Relaxed crystal structures

Zr40AlSi24 (Pm), no spin, relaxed in r2SCAN:
{"group": "Pm", "cell": {"a": 9.782, "b": 13.916, "c": 11.219, "beta": 124.93}, "sites": [["Zr", "2c", 0, 0.3337, 0], ["Zr", "2c", -0.0003, 0.3348, 0.2504], ["Zr", "2c", 0.0009, 0.3344, 0.5005], ["Zr", "2c", 0.0011, 0.3345, 0.75], ["Zr", "2c", 0.4999, 0.1699, 0.0003], ["Zr", "2c", 0.5001, 0.167, 0.2502], ["Zr", "2c", 0.5004, 0.1674, 0.4995], ["Zr", "2c", 0.4989, 0.1707, 0.7481], ["Zr", "1a", 0.263, 0, 0.264], ["Zr", "1a", 0.2454, 0, 0.7463], ["Zr", "2c", 0.8714, 0.1351, 0.069], ["Zr", "2c", 0.8735, 0.1281, 0.5598], ["Zr", "1b", 0.7562, 0.5, 0.5024], ["Zr", "1b", 0.7544, 0.5, 0.0027], ["Zr", "2c", 0.3744, 0.374, 0.3129], ["Zr", "2c", 0.373, 0.3742, 0.8107], ["Zr", "1a", 0.7519, 0, 0.254], ["Zr", "1a", 0.7402, 0, 0.7324], ["Zr", "2c", 0.1278, 0.128, 0.4403], ["Zr", "2c", 0.1316, 0.1314, 0.9358], ["Zr", "1b", 0.244, 0.5, 0.4971], ["Zr", "1b", 0.2462, 0.5, 0.9976], ["Zr", "2c", 0.6267, 0.3742, 0.6868], ["Zr", "2c", 0.6274, 0.3736, 0.1895], ["Al", "1a", 0.6071, 0, 0.9268], ["Si", "1a", 0.6144, 0, 0.4282], ["Si", "2c", 0.1978, 0.1971, 0.224], ["Si", "2c", 0.1941, 0.1952, 0.7212], ["Si", "1b", 0.112, 0.5, 0.1802], ["Si", "1b", 0.112, 0.5, 0.681], ["Si", "2c", 0.6952, 0.3062, 0.4731], ["Si", "2c", 0.6928, 0.3085, 0.9702], ["Si", "1a", 0.3893, 0, 0.5775], ["Si", "1a", 0.3964, 0, 0.0655], ["Si", "2c", 0.8067, 0.195, 0.2807], ["Si", "2c", 0.8044, 0.1968, 0.7762], ["Si", "1b", 0.889, 0.5, 0.8197], ["Si", "1b", 0.8878, 0.5, 0.3192], ["Si", "2c", 0.3053, 0.3067, 0.5256], ["Si", "2c", 0.307, 0.3075, 0.0301], ["Si", "1a", -0.0044, 0, 0.0001]]}

Zr5Si3 (P63/mcm), relaxed in LDA:
{"group": "P6_3/mcm", "cell": {"a": 7.883, "c": 5.467}, "sites": [["Zr", "4d", "1/3", "2/3", 0], ["Zr", "6g", 0.2529, 0, 0.25], ["Si", "6g", 0.6104, 0, 0.25]]}
